Relaxed point defects in GaO2Zn2N (P63mc)

Each is one defect in a periodic cell, named by the atoms that it adds and removes. Nearby atoms may have rearranged, and its site needn't be the most stable one. Unless it was free, the lattice is the bulk crystal's, which may come from another functional.

One interstitial Zn atom (Ga18N18O36Zn37, charge +2), relaxed in r2SCAN:
109
Lattice="9.6175 0 0 4.8087 8.329 0 0 0 15.6912" pbc="T T T"
O 6.51 1.91 1.893
O 9.517 1.911 1.893
O 8.014 4.519 1.894
O 4.811 4.619 1.942
O 11.214 4.621 1.943
O 12.819 7.414 1.942
O 3.204 1.799 2
O 6.435 7.417 1.986
O 9.583 7.42 1.991
Zn 1.429 1.007 2.464
Zn 4.978 1.011 2.462
Zn 8.008 6.297 2.471
Zn 3.203 3.705 2.628
Zn 4.791 6.467 2.625
Zn 11.229 6.47 2.626
Zn 8.013 0.907 2.672
Zn 6.393 3.714 2.669
Zn 9.632 3.713 2.669
Zn 3.21 0.023 3.808
O 1.635 0.916 4.53
O 4.782 0.92 4.533
O 8.014 6.534 4.527
O 8.019 0.939 4.602
O 3.206 3.746 4.566
O 6.41 3.721 4.599
O 9.622 3.719 4.599
O 4.782 6.477 4.564
O 11.249 6.476 4.565
Zn 6.44 1.884 5.353
Zn 9.605 1.882 5.352
Zn 4.806 4.647 5.355
Zn 8.019 4.615 5.351
Zn 11.228 4.646 5.355
Zn 6.262 7.326 5.447
Zn 9.774 7.328 5.45
Zn 12.826 7.416 5.355
Zn 3.215 2.043 5.45
N 6.405 1.857 7.328
N 9.621 1.855 7.328
N 4.804 4.637 7.341
N 8.013 4.64 7.326
N 11.22 4.637 7.341
N 12.82 7.409 7.341
N 3.205 1.865 7.372
N 6.405 7.408 7.37
N 9.62 7.408 7.371
Ga 1.599 0.936 7.89
Ga 4.812 0.936 7.891
Ga 8.013 0.931 7.872
Ga 3.203 3.727 7.909
Ga 6.408 3.712 7.872
Ga 9.618 3.71 7.872
Ga 4.794 6.479 7.907
Ga 8.013 6.481 7.891
Ga 11.231 6.478 7.908
O 1.606 0.939 9.809
O 4.81 0.939 9.81
O 8.016 0.943 9.798
O 3.208 3.715 9.823
O 6.415 3.716 9.799
O 9.618 3.716 9.798
O 4.81 6.493 9.822
O 8.017 6.494 9.81
O 11.223 6.493 9.823
Zn 3.208 1.863 10.533
Zn 6.414 1.868 10.52
Zn 9.62 1.868 10.519
Zn 4.815 4.641 10.527
Zn 8.017 4.643 10.519
Zn 11.22 4.641 10.527
Zn 6.415 7.42 10.533
Zn 9.619 7.42 10.533
Zn 12.826 7.426 10.527
O 6.402 1.849 12.448
O 9.624 1.849 12.448
O 8.013 4.639 12.447
O 3.205 1.85 12.466
O 4.796 4.635 12.454
O 11.229 4.635 12.453
O 6.412 7.407 12.466
O 9.615 7.408 12.467
O 12.821 7.394 12.453
Zn 8.012 0.918 13.14
Zn 6.401 3.709 13.14
Zn 9.623 3.709 13.141
Zn 1.602 0.927 13.185
Zn 4.805 0.927 13.186
Zn 3.203 3.702 13.186
Zn 4.805 6.479 13.183
Zn 8.013 6.481 13.183
Zn 11.219 6.478 13.184
N 8.018 0.92 15.137
N 6.407 3.711 15.137
N 9.627 3.711 15.139
N 1.599 0.93 15.209
N 4.818 0.932 15.211
N 3.209 3.701 15.199
N 4.813 6.483 15.193
N 8.019 6.476 15.205
N 11.222 6.483 15.196
Ga 6.442 1.871 15.628
Ga 9.593 1.87 15.628
Ga 8.017 4.602 15.63
Ga 3.207 1.854 15.681
Ga 4.816 4.628 15.68
Ga 11.219 4.628 15.682
Ga 6.411 7.402 15.678
Ga 9.622 7.404 15.679
Ga 12.826 7.412 15.68

One interstitial Zn atom (Ga18N18O36Zn37, charge +1, atomic moments summing to 0.7 μB), relaxed in r2SCAN:
109
Lattice="9.6175 0 0 4.8087 8.329 0 0 0 15.6912" pbc="T T T"
O 3.203 1.855 1.941
O 6.482 1.897 1.901
O 9.544 1.899 1.901
O 8.015 4.548 1.902
O 4.813 4.627 1.938
O 11.214 4.627 1.938
O 6.406 7.403 1.938
O 9.618 7.403 1.939
O 12.821 7.416 1.937
Zn 1.477 0.994 2.491
Zn 4.93 0.996 2.49
Zn 8.011 6.343 2.497
Zn 3.205 3.714 2.632
Zn 4.795 6.475 2.634
Zn 11.23 6.476 2.633
Zn 8.013 0.914 2.67
Zn 6.396 3.713 2.67
Zn 9.632 3.714 2.671
Zn 3.206 0.011 3.878
O 1.607 0.928 4.577
O 4.804 0.929 4.577
O 8.015 0.935 4.604
O 3.205 3.749 4.573
O 6.411 3.714 4.605
O 9.62 3.714 4.605
O 4.774 6.467 4.574
O 8.013 6.495 4.577
O 11.255 6.466 4.574
Zn 6.437 1.878 5.356
Zn 9.596 1.878 5.355
Zn 3.209 2.037 5.448
Zn 4.81 4.637 5.352
Zn 8.017 4.612 5.355
Zn 11.223 4.638 5.353
Zn 6.259 7.324 5.446
Zn 9.773 7.326 5.447
Zn 12.824 7.416 5.352
N 6.41 1.855 7.342
N 9.618 1.855 7.341
N 4.807 4.633 7.348
N 8.014 4.635 7.342
N 11.22 4.634 7.348
N 12.822 7.407 7.347
N 3.205 1.866 7.382
N 6.403 7.406 7.381
N 9.623 7.406 7.381
Ga 1.598 0.934 7.885
Ga 4.812 0.934 7.885
Ga 8.014 0.929 7.877
Ga 3.205 3.724 7.907
Ga 6.411 3.707 7.877
Ga 9.617 3.707 7.876
Ga 4.795 6.476 7.905
Ga 8.013 6.479 7.883
Ga 11.233 6.476 7.906
O 1.605 0.938 9.809
O 4.812 0.938 9.81
O 8.017 0.939 9.806
O 3.209 3.717 9.825
O 6.415 3.714 9.806
O 9.62 3.714 9.805
O 4.808 6.488 9.823
O 8.018 6.49 9.808
O 11.226 6.489 9.824
Zn 3.21 1.862 10.523
Zn 6.416 1.865 10.517
Zn 9.621 1.865 10.517
Zn 4.817 4.638 10.525
Zn 8.019 4.639 10.516
Zn 11.22 4.638 10.525
Zn 6.417 7.417 10.522
Zn 9.62 7.418 10.522
Zn 12.827 7.422 10.525
O 6.405 1.854 12.443
O 9.621 1.854 12.443
O 4.8 4.635 12.446
O 8.012 4.637 12.442
O 11.225 4.635 12.448
O 12.822 7.402 12.447
O 3.204 1.854 12.451
O 6.411 7.408 12.451
O 9.616 7.408 12.451
Zn 8.012 0.923 13.147
Zn 6.402 3.71 13.149
Zn 9.62 3.709 13.148
Zn 1.601 0.928 13.175
Zn 4.805 0.928 13.175
Zn 3.203 3.706 13.177
Zn 4.805 6.481 13.175
Zn 8.012 6.483 13.174
Zn 11.219 6.481 13.176
N 8.017 0.927 15.14
N 6.409 3.713 15.142
N 9.626 3.711 15.141
N 1.6 0.936 15.182
N 4.817 0.936 15.183
N 3.207 3.712 15.174
N 4.806 6.483 15.172
N 8.017 6.478 15.181
N 11.227 6.483 15.173
Ga 6.433 1.869 15.642
Ga 9.6 1.868 15.642
Ga 8.018 4.611 15.643
Ga 3.208 1.864 15.666
Ga 4.812 4.632 15.682
Ga 11.22 4.633 15.681
Ga 6.407 7.406 15.663
Ga 9.626 7.407 15.664
Ga 12.825 7.414 15.681

One interstitial Ga atom (Ga19N18O36Zn36, charge +3), relaxed in r2SCAN:
109
Lattice="9.6175 0 0 4.8087 8.329 0 0 0 15.6912" pbc="T T T"
O 3.356 1.936 1.86
O 6.263 1.934 1.861
O 4.808 4.451 1.86
O 8.006 4.62 1.95
O 11.224 4.619 1.949
O 9.613 7.407 1.949
O 12.906 7.448 2.048
O 9.617 1.74 2.055
O 6.315 7.454 2.055
Zn 1.842 1.06 2.401
Zn 7.775 1.053 2.401
Zn 4.8 6.2 2.403
Zn 9.614 3.706 2.635
Zn 8.018 6.469 2.635
Zn 11.207 6.468 2.634
Zn 4.808 0.895 2.675
Zn 3.18 3.713 2.675
Zn 6.433 3.711 2.674
Ga 0.008 0.001 3.63
O 8.148 0.847 4.461
O 1.481 0.851 4.465
O 4.809 6.627 4.461
O 4.814 0.922 4.601
O 3.208 3.705 4.601
O 6.416 3.702 4.6
O 9.619 3.72 4.569
O 8.035 6.466 4.569
O 11.205 6.466 4.568
Zn 3.247 1.874 5.36
Zn 6.387 1.871 5.358
Zn 4.815 4.595 5.358
Zn 8.032 4.635 5.365
Zn 11.211 4.635 5.365
Zn 9.623 7.389 5.365
Zn 9.623 2.03 5.475
Zn 6.576 7.319 5.475
Zn 12.671 7.313 5.472
N 3.194 1.842 7.322
N 6.421 1.841 7.321
N 4.807 4.635 7.321
N 8.018 4.627 7.345
N 11.213 4.626 7.344
N 9.617 7.396 7.344
N 9.617 1.851 7.384
N 6.413 7.398 7.384
N 12.82 7.399 7.382
Ga 1.605 0.923 7.915
Ga 4.808 0.918 7.876
Ga 8.012 0.924 7.913
Ga 3.199 3.703 7.876
Ga 6.416 3.702 7.875
Ga 9.616 3.714 7.924
Ga 4.808 6.472 7.912
Ga 8.028 6.468 7.922
Ga 11.207 6.467 7.923
O 1.604 0.925 9.827
O 4.813 0.929 9.798
O 8.021 0.924 9.826
O 3.212 3.702 9.798
O 6.413 3.701 9.797
O 9.621 3.699 9.833
O 4.812 6.483 9.825
O 8.016 6.481 9.832
O 11.226 6.48 9.832
Zn 3.213 1.854 10.521
Zn 6.416 1.854 10.521
Zn 4.814 4.628 10.521
Zn 8.016 4.627 10.531
Zn 11.228 4.627 10.531
Zn 9.622 7.409 10.531
Zn 9.622 1.851 10.553
Zn 6.415 7.405 10.553
Zn 12.828 7.405 10.552
O 3.194 1.842 12.452
O 6.421 1.842 12.451
O 9.616 1.845 12.489
O 4.807 4.637 12.451
O 8.028 4.633 12.46
O 11.202 4.634 12.46
O 6.409 7.402 12.488
O 9.615 7.38 12.46
O 12.824 7.402 12.488
Zn 4.807 0.907 13.123
Zn 3.191 3.706 13.122
Zn 6.421 3.705 13.123
Zn 1.602 0.922 13.187
Zn 8.012 0.922 13.186
Zn 9.614 3.7 13.189
Zn 4.807 6.475 13.186
Zn 8.014 6.473 13.189
Zn 11.216 6.473 13.188
N 4.811 0.91 15.119
N 3.193 3.711 15.118
N 6.428 3.71 15.12
N 1.613 0.929 15.233
N 8.01 0.931 15.231
N 9.619 3.695 15.217
N 4.808 6.468 15.23
N 8.01 6.482 15.218
N 11.227 6.481 15.215
Ga 3.247 1.874 15.589
Ga 6.374 1.873 15.59
Ga 4.81 4.58 15.589
Ga 9.62 1.85 15.671
Ga 8.009 4.623 15.682
Ga 11.229 4.622 15.681
Ga 6.41 7.403 15.671
Ga 9.619 7.412 15.682
Ga 12.823 7.404 15.67

One interstitial Ga atom (Ga19N18O36Zn36, charge +1), loosely relaxed in r2SCAN:
109
Lattice="9.6175 0 0 4.8087 8.329 0 0 0 15.6912" pbc="T T T"
O 3.204 1.949 1.848
O 6.442 1.873 1.924
O 9.585 1.875 1.927
O 4.814 4.626 1.922
O 8.015 4.595 1.929
O 11.213 4.627 1.924
O 6.328 7.359 1.85
O 9.696 7.359 1.85
O 12.821 7.417 1.922
Zn 1.561 0.951 2.432
Zn 4.847 0.952 2.436
Zn 8.011 6.437 2.44
Zn 3.204 3.734 2.619
Zn 4.779 6.466 2.618
Zn 11.245 6.467 2.62
Zn 8.013 0.914 2.655
Zn 6.396 3.712 2.656
Zn 9.631 3.713 2.659
Ga 3.201 0.009 3.934
O 8.017 0.933 4.597
O 6.409 3.715 4.598
O 9.62 3.714 4.601
O 3.206 3.752 4.571
O 4.769 6.466 4.569
O 11.257 6.464 4.571
O 1.637 0.914 4.701
O 4.78 0.916 4.689
O 8.009 6.53 4.702
Zn 6.443 1.879 5.354
Zn 9.594 1.879 5.356
Zn 4.812 4.637 5.354
Zn 8.015 4.61 5.355
Zn 11.222 4.636 5.356
Zn 12.824 7.42 5.354
Zn 3.218 2.083 5.51
Zn 6.213 7.307 5.51
Zn 9.814 7.307 5.508
N 6.41 1.857 7.341
N 9.614 1.857 7.344
N 8.012 4.63 7.343
N 3.204 1.867 7.429
N 4.803 4.633 7.351
N 11.221 4.633 7.353
N 6.398 7.402 7.43
N 9.626 7.401 7.428
N 12.821 7.407 7.351
Ga 1.589 0.938 7.904
Ga 4.821 0.937 7.904
Ga 8.012 0.933 7.874
Ga 3.204 3.729 7.929
Ga 6.411 3.705 7.874
Ga 9.613 3.706 7.875
Ga 4.786 6.471 7.929
Ga 8.012 6.468 7.904
Ga 11.239 6.471 7.929
O 1.601 0.94 9.824
O 4.816 0.94 9.824
O 8.017 0.942 9.799
O 3.208 3.722 9.838
O 6.416 3.714 9.799
O 9.619 3.714 9.8
O 4.802 6.485 9.838
O 8.017 6.485 9.824
O 11.231 6.486 9.838
Zn 3.209 1.862 10.526
Zn 6.421 1.871 10.519
Zn 9.615 1.871 10.521
Zn 4.825 4.633 10.528
Zn 8.018 4.633 10.52
Zn 11.212 4.634 10.528
Zn 6.415 7.418 10.525
Zn 9.619 7.419 10.525
Zn 12.826 7.435 10.527
O 3.205 1.854 12.447
O 6.415 1.858 12.44
O 9.614 1.858 12.442
O 4.816 4.627 12.441
O 8.014 4.627 12.442
O 11.212 4.627 12.442
O 6.411 7.408 12.447
O 9.616 7.407 12.447
O 12.822 7.418 12.44
Zn 3.204 3.714 13.146
Zn 4.797 6.477 13.146
Zn 11.227 6.477 13.147
Zn 1.596 0.93 13.156
Zn 4.813 0.931 13.154
Zn 8.013 0.93 13.163
Zn 6.41 3.705 13.164
Zn 9.615 3.705 13.165
Zn 8.013 6.476 13.156
N 3.21 3.725 15.13
N 4.798 6.478 15.13
N 11.236 6.473 15.131
N 1.599 0.935 15.157
N 4.819 0.937 15.155
N 8.021 0.928 15.157
N 6.412 3.708 15.158
N 9.621 3.71 15.159
N 8.02 6.477 15.157
Ga 3.209 1.879 15.616
Ga 6.427 1.861 15.649
Ga 6.397 7.398 15.616
Ga 9.64 7.4 15.617
Ga 9.61 1.864 15.652
Ga 4.809 4.636 15.658
Ga 8.015 4.621 15.654
Ga 11.226 4.632 15.661
Ga 12.824 7.404 15.658

One interstitial Ga atom (Ga19N18O36Zn36, charge +2, atomic moments summing to 0.8 μB), loosely relaxed in r2SCAN:
109
Lattice="9.6175 0 0 4.8087 8.329 0 0 0 15.6912" pbc="T T T"
O 3.204 1.891 1.917
O 6.478 1.894 1.911
O 9.548 1.897 1.912
O 4.817 4.626 1.929
O 8.015 4.55 1.913
O 11.211 4.627 1.929
O 6.38 7.389 1.92
O 9.646 7.388 1.919
O 12.822 7.419 1.93
Zn 1.498 0.987 2.405
Zn 4.909 0.987 2.406
Zn 8.012 6.363 2.411
Zn 3.205 3.736 2.619
Zn 4.779 6.466 2.619
Zn 11.245 6.468 2.619
Zn 8.013 0.912 2.662
Zn 6.393 3.714 2.663
Zn 9.635 3.715 2.664
Ga 3.205 0.012 3.889
O 1.666 0.898 4.596
O 4.747 0.902 4.592
O 8.017 0.934 4.6
O 6.412 3.716 4.6
O 9.62 3.715 4.601
O 3.205 3.754 4.561
O 4.773 6.468 4.562
O 11.255 6.468 4.562
O 8.012 6.565 4.597
Zn 6.443 1.88 5.355
Zn 9.594 1.88 5.354
Zn 4.809 4.64 5.356
Zn 8.018 4.611 5.356
Zn 11.225 4.641 5.357
Zn 12.825 7.414 5.356
Zn 3.214 2.097 5.502
Zn 6.209 7.302 5.503
Zn 9.823 7.306 5.502
N 6.404 1.85 7.331
N 9.621 1.851 7.332
N 4.804 4.633 7.344
N 8.012 4.638 7.333
N 11.221 4.633 7.345
N 12.82 7.402 7.345
N 3.203 1.865 7.407
N 6.402 7.405 7.409
N 9.622 7.405 7.408
Ga 1.594 0.935 7.912
Ga 4.813 0.935 7.912
Ga 8.013 0.926 7.875
Ga 3.204 3.729 7.926
Ga 6.409 3.705 7.874
Ga 9.617 3.706 7.876
Ga 4.788 6.472 7.926
Ga 8.012 6.474 7.912
Ga 11.235 6.471 7.926
O 1.602 0.937 9.826
O 4.814 0.936 9.826
O 8.017 0.941 9.797
O 3.208 3.716 9.833
O 6.418 3.71 9.797
O 9.616 3.71 9.798
O 4.806 6.485 9.834
O 8.017 6.484 9.826
O 11.227 6.485 9.833
Zn 3.209 1.86 10.535
Zn 6.419 1.866 10.525
Zn 9.615 1.866 10.525
Zn 4.822 4.631 10.528
Zn 8.018 4.631 10.525
Zn 11.214 4.632 10.529
Zn 6.415 7.414 10.535
Zn 9.62 7.414 10.535
Zn 12.826 7.428 10.528
O 6.408 1.854 12.449
O 9.619 1.854 12.45
O 4.805 4.633 12.447
O 8.013 4.635 12.449
O 11.221 4.632 12.448
O 12.822 7.406 12.447
O 3.205 1.852 12.463
O 6.413 7.409 12.463
O 9.614 7.409 12.463
Zn 8.012 0.923 13.149
Zn 6.404 3.709 13.149
Zn 9.621 3.709 13.149
Zn 1.598 0.93 13.173
Zn 4.81 0.93 13.173
Zn 3.204 3.711 13.162
Zn 4.801 6.479 13.163
Zn 8.013 6.478 13.173
Zn 11.225 6.478 13.163
N 8.018 0.927 15.146
N 6.41 3.712 15.146
N 9.626 3.713 15.147
N 1.597 0.937 15.192
N 4.82 0.938 15.191
N 3.211 3.717 15.163
N 4.804 6.483 15.163
N 8.019 6.476 15.191
N 11.23 6.481 15.163
Ga 3.208 1.873 15.629
Ga 6.438 1.871 15.637
Ga 9.596 1.873 15.638
Ga 8.017 4.607 15.638
Ga 6.401 7.402 15.633
Ga 9.634 7.404 15.632
Ga 4.814 4.635 15.666
Ga 11.223 4.633 15.666
Ga 12.825 7.411 15.666

O in place of one Zn atom (Ga18N18O37Zn35, charge +2), loosely relaxed in r2SCAN:
108
Lattice="9.6175 0 0 4.8087 8.329 0 0 0 15.6912" pbc="T T T"
Ga 3.209 1.853 0.027
Ga 6.419 1.852 0.027
Ga 9.625 1.853 0.011
Ga 4.815 4.631 0.018
Ga 8.022 4.628 0.027
Ga 11.225 4.628 0.025
Ga 6.417 7.407 0.027
Ga 9.622 7.406 0.032
Ga 12.828 7.409 0.028
O 9.618 1.845 1.944
O 3.202 1.845 1.959
O 6.42 1.841 1.962
O 4.808 4.623 1.95
O 8.021 4.619 1.959
O 11.215 4.62 1.957
O 6.412 7.405 1.959
O 9.617 7.4 1.964
O 12.822 7.41 1.963
Zn 1.582 0.935 2.68
Zn 4.809 0.923 2.669
Zn 8.04 0.937 2.691
Zn 3.206 3.698 2.652
Zn 6.411 3.699 2.651
Zn 9.619 3.67 2.679
Zn 4.809 6.474 2.651
Zn 8.013 6.473 2.67
Zn 11.222 6.472 2.668
O 1.743 0.853 4.571
O 4.814 0.93 4.609
O 7.903 0.86 4.595
O 3.224 3.709 4.591
O 6.404 3.708 4.591
O 9.627 3.845 4.574
O 4.812 6.466 4.592
O 8.014 6.473 4.609
O 11.229 6.475 4.608
Zn 3.206 1.872 5.292
Zn 6.416 1.873 5.293
Zn 4.814 4.629 5.318
Zn 8.009 4.612 5.288
Zn 11.241 4.613 5.29
Zn 6.399 7.402 5.289
Zn 9.622 7.404 5.293
Zn 12.846 7.395 5.293
O 9.588 1.83 5.812
N 9.629 1.859 7.063
N 3.211 1.865 7.313
N 6.393 1.865 7.315
N 4.803 4.621 7.327
N 7.986 4.627 7.306
N 11.235 4.621 7.311
N 6.4 7.375 7.307
N 9.613 7.399 7.316
N 12.826 7.377 7.314
Ga 8.016 6.476 7.845
Ga 1.753 0.821 7.868
Ga 7.827 0.814 7.892
Ga 4.797 0.907 7.855
Ga 3.213 3.705 7.867
Ga 6.395 3.709 7.866
Ga 9.604 3.878 7.866
Ga 4.808 6.456 7.865
Ga 11.201 6.473 7.853
O 1.579 0.936 9.743
O 9.616 3.674 9.742
O 4.808 0.925 9.784
O 8.032 0.934 9.754
O 3.203 3.699 9.791
O 6.415 3.7 9.791
O 4.81 6.481 9.79
O 8.015 6.478 9.777
O 11.221 6.477 9.782
Zn 3.211 1.856 10.523
Zn 6.4 1.861 10.528
Zn 9.62 1.852 10.538
Zn 4.809 4.627 10.524
Zn 8.007 4.632 10.522
Zn 11.228 4.629 10.521
Zn 6.412 7.392 10.523
Zn 9.617 7.402 10.525
Zn 12.827 7.387 10.528
O 3.203 1.844 12.441
O 6.413 1.845 12.444
O 9.617 1.848 12.443
O 4.809 4.624 12.448
O 8.019 4.623 12.44
O 11.216 4.623 12.439
O 6.413 7.404 12.441
O 9.618 7.4 12.448
O 12.821 7.403 12.444
Zn 1.607 0.921 13.193
Zn 4.809 0.922 13.195
Zn 8.013 0.922 13.193
Zn 3.206 3.699 13.189
Zn 6.414 3.7 13.191
Zn 9.619 3.703 13.193
Zn 4.811 6.477 13.191
Zn 8.016 6.476 13.194
Zn 11.22 6.475 13.194
N 1.606 0.923 15.18
N 4.81 0.925 15.187
N 8.017 0.925 15.181
N 3.207 3.7 15.181
N 6.415 3.7 15.183
N 9.62 3.701 15.18
N 4.809 6.48 15.183
N 8.016 6.477 15.185
N 11.221 6.477 15.186

O in place of one Zn atom (Ga18N18O37Zn35, charge -2), loosely relaxed in r2SCAN:
108
Lattice="9.6175 0 0 4.8087 8.329 0 0 0 15.6912" pbc="T T T"
Ga 3.222 1.851 0.015
Ga 4.822 4.635 0.018
Ga 8.026 4.633 0.01
Ga 11.237 4.64 0.016
Ga 6.428 7.408 0.012
Ga 9.628 7.412 0.031
O 3.24 1.857 1.928
O 6.401 1.88 1.885
O 9.64 1.86 1.879
O 4.822 4.63 1.945
O 8.015 4.637 1.925
O 11.247 4.648 1.928
O 6.426 7.393 1.926
O 12.846 7.371 1.885
O 9.637 7.413 1.961
Zn 8.062 0.947 2.598
Zn 1.607 0.941 2.681
Zn 4.853 0.942 2.734
Zn 3.206 3.696 2.68
Zn 6.431 3.695 2.679
Zn 9.635 3.69 2.679
Zn 4.818 6.492 2.678
Zn 8.026 6.48 2.715
Zn 11.258 6.502 2.733
O 7.583 0.672 4.344
O 1.762 0.841 4.522
O 9.636 3.87 4.52
O 4.778 0.954 4.649
O 3.234 3.714 4.605
O 6.411 3.706 4.604
O 11.233 6.431 4.646
O 4.814 6.466 4.603
O 8.002 6.46 4.634
Zn 6.491 1.846 5.338
Zn 3.147 1.853 5.328
Zn 4.823 4.63 5.339
Zn 8.071 4.558 5.33
Zn 11.197 4.572 5.333
Zn 9.635 7.409 5.29
Zn 6.39 7.465 5.324
Zn 12.861 7.468 5.337
O 9.062 1.548 6.283
N 3.214 1.856 7.349
N 8.017 4.619 7.349
N 6.411 7.403 7.345
N 9.615 7.401 7.332
N 6.374 1.859 7.353
N 4.815 4.63 7.352
N 11.234 4.629 7.353
N 12.815 7.365 7.354
N 9.664 1.877 7.643
Ga 4.802 0.924 7.838
Ga 7.973 0.901 7.766
Ga 6.416 3.695 7.848
Ga 4.809 6.483 7.85
Ga 8.014 6.473 7.816
Ga 11.216 6.472 7.839
Ga 1.648 0.91 7.859
Ga 3.211 3.701 7.851
Ga 9.631 3.747 7.868
O 1.63 0.922 9.827
O 4.797 0.925 9.799
O 7.976 0.904 9.806
O 3.215 3.708 9.806
O 6.419 3.709 9.804
O 9.629 3.73 9.833
O 4.818 6.48 9.804
O 8.015 6.479 9.78
O 11.215 6.469 9.799
Zn 9.591 1.836 10.431
Zn 6.408 1.849 10.479
Zn 3.214 1.863 10.51
Zn 4.818 4.633 10.491
Zn 8.018 4.64 10.5
Zn 11.235 4.631 10.513
Zn 6.423 7.404 10.496
Zn 9.617 7.404 10.476
Zn 12.82 7.404 10.48
O 3.215 1.86 12.444
O 6.407 1.856 12.424
O 9.622 1.85 12.396
O 4.812 4.627 12.426
O 8.018 4.637 12.435
O 11.235 4.628 12.446
O 6.424 7.398 12.432
O 9.62 7.403 12.415
O 12.828 7.393 12.424
Zn 8.02 0.926 13.137
Zn 9.622 3.694 13.15
Zn 1.602 0.928 13.15
Zn 4.812 0.918 13.166
Zn 3.218 3.706 13.186
Zn 6.415 3.705 13.161
Zn 4.816 6.475 13.161
Zn 8.027 6.483 13.182
Zn 11.218 6.482 13.167
N 1.619 0.929 15.144
N 8.025 0.926 15.132
N 6.423 3.716 15.147
N 9.634 3.717 15.145
N 4.831 6.48 15.147
N 4.821 0.925 15.151
N 3.222 3.706 15.172
N 8.032 6.485 15.168
N 11.222 6.487 15.152
Ga 6.42 1.861 15.672
Ga 9.63 1.86 15.657
Ga 12.837 7.397 15.672

O in place of one Zn atom (Ga18N18O37Zn35, charge +1, atomic moments summing to 0.8 μB), loosely relaxed in r2SCAN:
108
Lattice="9.6175 0 0 4.8087 8.329 0 0 0 15.6912" pbc="T T T"
Ga 3.212 1.854 0.016
Ga 6.412 1.855 0.015
Ga 9.623 1.853 0.006
Ga 4.812 4.628 0.015
Ga 8.019 4.63 0.017
Ga 11.224 4.629 0.016
Ga 6.416 7.405 0.017
Ga 9.62 7.403 0.019
Ga 12.827 7.402 0.016
O 6.404 1.848 1.946
O 9.609 1.838 1.936
O 3.205 1.85 1.944
O 8.012 4.621 1.943
O 11.219 4.619 1.944
O 6.411 7.399 1.944
O 12.817 7.395 1.946
O 4.806 4.624 1.95
O 9.615 7.399 1.957
Zn 8.027 0.932 2.646
Zn 6.413 3.701 2.649
Zn 4.81 6.478 2.647
Zn 1.586 0.935 2.671
Zn 4.801 0.923 2.661
Zn 3.201 3.699 2.653
Zn 9.616 3.674 2.68
Zn 8.009 6.468 2.669
Zn 11.217 6.464 2.665
O 1.77 0.842 4.543
O 7.811 0.81 4.519
O 4.812 0.932 4.604
O 3.226 3.713 4.593
O 6.402 3.707 4.592
O 9.623 3.859 4.554
O 4.811 6.471 4.591
O 8.01 6.473 4.605
O 11.229 6.475 4.605
Zn 3.188 1.87 5.289
Zn 6.414 1.872 5.292
Zn 4.815 4.633 5.319
Zn 8.029 4.606 5.286
Zn 11.218 4.597 5.289
Zn 6.407 7.421 5.284
Zn 9.614 7.396 5.286
Zn 12.84 7.395 5.289
O 9.576 1.806 6.008
N 3.212 1.864 7.316
N 6.406 1.864 7.315
N 9.622 1.86 7.281
N 4.811 4.627 7.331
N 8 4.625 7.314
N 11.237 4.624 7.317
N 6.402 7.39 7.311
N 9.619 7.402 7.314
N 12.835 7.389 7.312
Ga 4.807 0.922 7.841
Ga 8.015 6.477 7.829
Ga 11.219 6.476 7.839
Ga 1.752 0.836 7.889
Ga 7.857 0.831 7.904
Ga 3.217 3.708 7.863
Ga 6.405 3.71 7.864
Ga 9.618 3.871 7.885
Ga 4.813 6.466 7.864
O 1.594 0.933 9.771
O 4.813 0.926 9.778
O 8.027 0.931 9.779
O 3.209 3.701 9.794
O 6.418 3.7 9.795
O 9.622 3.685 9.77
O 4.813 6.482 9.795
O 8.019 6.479 9.771
O 11.226 6.478 9.777
Zn 3.222 1.859 10.525
Zn 6.402 1.862 10.528
Zn 9.623 1.852 10.535
Zn 4.815 4.629 10.52
Zn 8.009 4.637 10.52
Zn 11.236 4.634 10.523
Zn 6.42 7.389 10.521
Zn 9.622 7.403 10.512
Zn 12.83 7.386 10.528
O 3.203 1.844 12.441
O 6.412 1.844 12.445
O 9.616 1.846 12.444
O 4.808 4.623 12.443
O 8.017 4.623 12.438
O 11.217 4.622 12.44
O 6.412 7.401 12.439
O 9.617 7.398 12.434
O 12.822 7.401 12.444
Zn 1.604 0.917 13.193
Zn 4.807 0.915 13.19
Zn 8.011 0.919 13.195
Zn 3.205 3.697 13.189
Zn 6.411 3.699 13.19
Zn 9.615 3.701 13.193
Zn 4.809 6.473 13.191
Zn 8.016 6.474 13.189
Zn 11.215 6.474 13.19
N 1.608 0.927 15.178
N 4.812 0.923 15.178
N 8.014 0.925 15.182
N 3.207 3.703 15.177
N 6.415 3.704 15.178
N 9.62 3.702 15.177
N 4.813 6.478 15.179
N 8.017 6.479 15.176
N 11.222 6.479 15.178
